Relaxed crystal structures

KCu3Se2 (C2/m), relaxed in r2SCAN:
{"group": "C2/m", "cell": {"a": 15.169, "b": 3.995, "c": 8.399, "beta": 112.21}, "sites": [["K", "4i", 0.1357, 0, 0.0478], ["Cu", "4i", 0.0605, 0, 0.4137], ["Cu", "4i", 0.3106, 0, 0.5525], ["Cu", "4i", 0.4142, 0, 0.3774], ["Se", "4i", 0.1975, 0, 0.6879], ["Se", "4i", 0.4778, 0, 0.7664]]}

CsCu3Te2 (P-3m1), relaxed in r2SCAN:
{"group": "P-3m1", "cell": {"a": 5.338, "c": 8.328}, "sites": [["Cs", "1b", 0, 0, 0.5], ["Cu", "3e", 0.5, 0, 0], ["Te", "2d", "1/3", "2/3", 0.2321]]}

BaCu3AsS (P3m1), relaxed in r2SCAN:
{"group": "P3m1", "cell": {"a": 5.154, "c": 6.183}, "sites": [["Ba", "1a", 0, 0, 0.462], ["Cu", "3d", 0.499, 0.501, -0.0218], ["S", "1b", "1/3", "2/3", 0.2447], ["As", "1c", "2/3", "1/3", 0.6982]]}

AgCuS (Cmcm), relaxed in r2SCAN:
{"group": "Cmcm", "cell": {"a": 4.534, "b": 7.729, "c": 6.59}, "sites": [["Ag", "4c", 0, 0.4845, 0.25], ["Cu", "4a", 0, 0, 0], ["S", "4c", 0, 0.8228, 0.25]]}

Cu2S (Pn-3m), relaxed in r2SCAN:
{"group": "Pn-3m", "origin": 2, "cell": {"a": 4.906}, "sites": [["Cu", "4b", 0, 0, 0], ["S", "2a", 0.25, 0.25, 0.25]]}

Cu2S (P4212), relaxed in r2SCAN:
{"group": "P42_12", "cell": {"a": 4.958, "c": 4.195}, "sites": [["Cu", "4e", 0.3097, 0.3097, 0], ["S", "2c", 0, 0.5, 0.303]]}

NaCu3S2 (P21/m), relaxed in r2SCAN:
{"group": "P2_1/m", "cell": {"a": 5.42, "b": 5.11, "c": 10.273, "beta": 99.61}, "sites": [["Na", "2e", 0.2667, 0.25, 0.536], ["Cu", "2a", 0, 0, 0], ["Cu", "4f", 0.2344, 0.5007, 0.2378], ["S", "2e", 0.317, 0.25, 0.0797], ["S", "2e", 0.7886, 0.25, 0.5962]]}

AgCu3S2 (P21), relaxed in r2SCAN:
{"group": "P2_1", "cell": {"a": 4.204, "b": 5.048, "c": 10.37, "beta": 85.45}, "sites": [["Ag", "2a", 0.0943, 0.645, 0.4518], ["Cu", "2a", -0.0007, 0.1668, 0.0276], ["Cu", "2a", -0.0406, 0.5544, 0.211], ["Cu", "2a", -0.0332, 0.0567, 0.2671], ["S", "2a", 0.2803, -0.1432, 0.1182], ["S", "2a", 0.6606, 0.3539, 0.3639]]}

LiCu3S2 (P21), relaxed in r2SCAN:
{"group": "P2_1", "cell": {"a": 4.062, "b": 5, "c": 10.565, "beta": 80.44}, "sites": [["Li", "2a", 0.2301, 0.61, 0.5174], ["Cu", "2a", -0.129, 0.2522, 0.0095], ["Cu", "2a", 0.0539, 0.8515, 0.2446], ["Cu", "2a", 0.0133, 0.3589, 0.2357], ["S", "2a", 0.3092, 0.1035, 0.0951], ["S", "2a", 0.7828, 0.6052, 0.3943]]}

LiCu3S2 (P1), relaxed in r2SCAN:
{"group": "P1", "cell": {"a": 4.039, "b": 5.136, "c": 5.185, "alpha": 92.05, "beta": 81, "gamma": 90.71}, "sites": [["Li", "1a", 0.792, 0.06, 0.461], ["Cu", "1a", 0.1745, 0.6235, 0.4413], ["Cu", "1a", -0.064, 0.2355, -0.0415], ["Cu", "1a", -0.0082, 0.7286, -0.0194], ["S", "1a", 0.7157, 0.4891, 0.2794], ["S", "1a", 0.2521, -0.0192, 0.6943]]}

LiCu3SeS (P21/m), relaxed in r2SCAN:
{"group": "P2_1/m", "cell": {"a": 4.371, "b": 5.047, "c": 10.607, "beta": 93.22}, "sites": [["Li", "2e", 0.2179, 0.25, 0.4819], ["Cu", "2a", 0, 0, 0], ["Cu", "4f", 0.0016, 0.0008, 0.7589], ["Se", "2e", 0.7371, 0.25, 0.6094], ["S", "2e", 0.7141, 0.25, 0.1151]]}

LiCu3SeS (P21), relaxed in r2SCAN:
{"group": "P2_1", "cell": {"a": 4.394, "b": 4.948, "c": 10.221, "beta": 86.65}, "sites": [["Li", "2a", 0.2388, 0.61, 0.5045], ["Cu", "2a", -0.0374, 0.2605, -0.0192], ["Cu", "2a", -0.0004, 0.8656, 0.264], ["Cu", "2a", -0.0308, 0.3736, 0.2317], ["Se", "2a", 0.3222, 0.0952, 0.1204], ["S", "2a", 0.7513, 0.598, 0.397]]}
